Relaxed structures from a DFT study of the 180° domain wall on (11-20) in wurtzite Ga0.817Sc0.183N

They can include metastable forms and reference structures, such as a clean host or a free molecule. Learned potentials proposed many of the starting structures, and made any amorphous part.

The alloy with the wall at one place (Ga98N120Sc22), relaxed in r2SCAN+rVV10:
240
Lattice="10.3968 0 0 0 11.2261 0 -0.0055 2.8153 24.4159" pbc="T T T"
N 0.337 10.478 0.725
N 2.821 3.129 0.821
Ga 10.037 3.148 0.844
N 0.235 4.959 0.837
Ga 10.063 8.697 0.812
Ga 2.3 10.519 0.819
Sc 4.924 3.148 0.851
N 8.013 3.095 0.852
Ga 7.468 4.943 0.878
Ga 2.225 4.966 0.902
N 5.496 5.1 0.886
N 2.941 8.717 0.857
Ga 4.904 8.7 0.912
Ga 7.457 10.581 0.891
N 8.082 8.772 1.007
N 5.475 10.512 0.979
N 0.324 7.695 2.322
N 2.813 0.322 2.403
Sc 10.146 0.335 2.387
N 8.092 0.363 2.39
Ga 2.243 2.207 2.423
Ga 10.041 5.88 2.433
Ga 2.255 7.749 2.382
N 5.488 2.075 2.543
Ga 7.437 2.166 2.47
N 0.305 2.319 2.452
N 2.878 5.896 2.487
Ga 4.836 5.923 2.469
N 8.09 5.89 2.46
N 5.479 7.749 2.48
Ga 7.434 7.737 2.504
Ga 4.794 11.492 2.487
N 2.878 3.089 4.046
N 5.491 4.917 4.008
N 2.817 8.742 3.985
Ga 4.799 8.695 4.037
Ga 2.25 10.62 4.048
Ga 4.839 3.078 4.063
N 8.084 3.102 4.071
Ga 10.041 3.138 4.086
Ga 2.231 4.926 4.071
Ga 7.446 4.949 4.062
N 0.27 4.997 4.089
N 8.051 8.603 4.12
Sc 10.119 8.645 4.088
N 5.364 10.549 4.08
Sc 7.443 10.579 4.08
N 0.283 10.635 4.16
Ga 4.855 5.795 5.614
N 5.429 7.654 5.573
N 2.881 11.581 5.612
Ga 4.827 11.566 5.635
N 0.285 2.197 5.696
Ga 2.241 2.191 5.667
N 5.475 2.178 5.654
Ga 7.435 2.2 5.691
N 2.908 5.712 5.705
N 8.069 5.859 5.689
Ga 10.026 5.86 5.734
Sc 2.324 7.69 5.736
Ga 7.414 7.695 5.683
Ga 10.035 11.568 5.738
N 0.255 7.689 5.835
N 8.095 11.6 5.768
Ga 4.837 3.098 7.244
N 5.512 4.917 7.193
N 5.512 10.665 7.196
N 2.863 3.055 7.335
N 8.095 3.108 7.277
Ga 10.038 3.088 7.315
N 0.258 4.935 7.342
Ga 2.218 4.905 7.341
Ga 7.451 4.942 7.29
Sc 4.976 8.702 7.308
N 7.982 8.7 7.306
N 0.148 10.568 7.345
Sc 2.232 10.604 7.344
Ga 7.467 10.621 7.311
N 2.913 8.667 7.442
Ga 9.978 8.687 7.356
N 5.535 2.261 8.823
N 0.235 2.139 8.927
Ga 7.465 2.204 8.873
Sc 4.872 5.89 8.92
N 8.053 5.916 8.901
Ga 10.025 5.898 8.935
Ga 2.193 2.168 8.969
N 2.776 5.869 8.966
Ga 2.209 7.749 9.002
N 0.24 7.766 8.966
Ga 7.462 7.777 8.964
Sc 4.937 11.54 8.955
N 8.007 11.519 8.976
Ga 9.986 11.508 8.955
N 5.531 7.827 9.075
N 2.861 11.578 9.051
N 8.102 3.162 10.433
Ga 10.046 3.106 10.526
Ga 7.482 4.993 10.537
N 8.103 8.686 10.54
N 0.274 10.562 10.523
N 2.717 3.106 10.599
Sc 4.819 3.076 10.558
N 0.201 4.975 10.566
Ga 2.152 4.971 10.587
N 5.549 4.969 10.601
N 2.851 8.698 10.608
Ga 4.824 8.733 10.628
Ga 10.045 8.7 10.57
Ga 7.436 10.514 10.582
Ga 2.233 10.576 10.589
N 5.496 10.533 10.678
Sc 7.555 2.125 12.144
Ga 10.047 11.451 12.134
N 5.503 2.025 12.173
N 0.176 2.143 12.2
Ga 2.172 2.138 12.22
N 2.769 5.903 12.194
N 8.043 5.918 12.195
Ga 10.011 5.906 12.189
Sc 4.854 5.968 12.245
N 0.26 7.742 12.169
Ga 2.208 7.77 12.221
Ga 7.441 7.802 12.15
N 5.512 7.909 12.233
N 8.126 11.386 12.154
N 2.852 11.508 12.201
Ga 4.823 11.462 12.237
N 8.068 8.735 13.697
Ga 10.033 8.68 13.738
N 0.262 10.471 13.655
Ga 7.473 10.541 13.742
N 2.819 3.086 13.793
Ga 10.008 3.172 13.802
Ga 2.22 4.915 13.775
N 0.227 4.981 13.784
Ga 7.449 4.973 13.82
N 2.884 8.712 13.801
Ga 4.874 8.777 13.817
Ga 2.217 10.536 13.754
N 5.498 10.588 13.834
Sc 4.947 3.053 13.862
N 7.989 3.142 13.874
N 5.473 5.005 13.906
Sc 0.153 11.529 15.434
N 2.253 11.576 15.394
Ga 2.906 2.134 15.513
N 10.094 2.295 15.521
Ga 0.334 5.928 15.515
N 2.329 5.868 15.484
Ga 2.953 7.687 15.482
N 4.987 7.76 15.49
Sc 8.052 7.782 15.517
N 10.151 7.762 15.483
Ga 5.595 11.5 15.538
N 7.658 11.511 15.481
Ga 8.124 2.194 15.569
N 7.538 5.826 15.556
Ga 5.558 5.923 15.576
N 4.914 2.058 15.663
N 4.917 10.495 17.018
Ga 0.363 3.145 17.105
N 2.308 3.113 17.089
Ga 5.55 3.136 17.13
N 7.505 3.12 17.142
Ga 8.178 4.945 17.125
Ga 2.947 4.957 17.09
N 4.899 4.961 17.103
N 10.129 4.99 17.126
N 2.284 8.549 17.064
Ga 0.349 8.634 17.117
Ga 5.551 8.687 17.105
Sc 2.85 10.54 17.051
Ga 8.193 10.585 17.146
N 10.177 10.506 17.218
N 7.504 8.776 17.258
N 4.879 7.679 18.613
N 7.548 11.61 18.638
Ga 2.942 2.244 18.729
Ga 8.173 2.204 18.727
N 10.137 2.181 18.712
N 4.876 2.34 18.736
Ga 0.364 5.886 18.747
N 2.317 5.851 18.733
Ga 5.551 5.867 18.7
N 7.518 5.882 18.719
Ga 2.941 7.7 18.67
N 10.13 7.732 18.744
Sc 5.473 11.593 18.687
Ga 8.17 7.73 18.768
Ga 0.403 11.548 18.765
N 2.373 11.61 18.788
N 2.354 8.744 20.227
Ga 0.352 3.111 20.323
N 2.297 3.113 20.336
N 7.528 3.128 20.334
Ga 5.561 3.155 20.328
Ga 2.963 4.941 20.342
N 4.929 5.009 20.341
Ga 8.154 4.969 20.331
N 10.106 4.96 20.343
Sc 5.508 8.632 20.345
Ga 0.386 8.71 20.311
Sc 8.173 10.583 20.316
N 7.585 8.59 20.398
Ga 2.939 10.612 20.359
N 4.899 10.589 20.397
N 10.247 10.589 20.364
N 4.869 13.353 21.818
Ga 5.537 11.558 21.93
N 7.47 11.65 21.92
Ga 2.943 13.38 21.905
Ga 8.17 13.439 21.95
N 10.136 13.39 21.926
Ga 0.341 5.85 21.973
N 2.271 5.777 21.954
Ga 5.587 5.907 21.953
N 7.549 5.858 21.965
Ga 8.221 7.695 21.991
Sc 2.841 7.76 22.012
N 10.212 7.751 21.968
Ga 0.383 11.529 21.984
N 2.339 11.523 21.996
N 4.902 7.716 22.078
Ga 0.38 3.104 23.503
N 2.407 3.089 23.541
Ga 2.941 4.941 23.544
N 4.915 4.99 23.476
N 10.086 10.581 23.516
Sc 5.452 3.053 23.555
N 7.56 3.088 23.571
Ga 8.133 4.914 23.565
N 10.12 4.933 23.579
N 7.555 8.595 23.55
Ga 5.56 8.735 23.564
Ga 0.315 8.777 23.575
Ga 2.985 10.596 23.577
N 5.027 10.607 23.57
Sc 7.984 10.596 23.607
N 2.3 8.824 23.683
